Relaxed crystal structures

Y4NiS3 (R-3m), relaxed in r2SCAN:
{"group": "R-3m", "cell": {"a": 3.867, "c": 39.891}, "sites": [["Ni", "3a", 0, 0, 0], ["Y", "6c", 0, 0, 0.1264], ["Y", "6c", 0, 0, 0.3731], ["S", "6c", 0, 0, 0.2475], ["S", "3b", 0, 0, 0.5]]}

Y4AsS3 (Pm-3m), relaxed in r2SCAN:
{"group": "Pm-3m", "cell": {"a": 5.61}, "sites": [["Y", "1a", 0, 0, 0], ["Y", "3c", 0, 0.5, 0.5], ["As", "1b", 0.5, 0.5, 0.5], ["S", "3d", 0.5, 0, 0]]}

Y4GeS3 (Pm-3m), relaxed in r2SCAN:
{"group": "Pm-3m", "cell": {"a": 5.626}, "sites": [["Y", "1a", 0, 0, 0], ["Y", "3c", 0, 0.5, 0.5], ["Ge", "1b", 0.5, 0.5, 0.5], ["S", "3d", 0.5, 0, 0]]}

Y4BS3 (Pm-3m), relaxed in r2SCAN:
{"group": "Pm-3m", "cell": {"a": 5.488}, "sites": [["Y", "1a", 0, 0, 0], ["Y", "3c", 0, 0.5, 0.5], ["B", "1b", 0.5, 0.5, 0.5], ["S", "3d", 0.5, 0, 0]]}
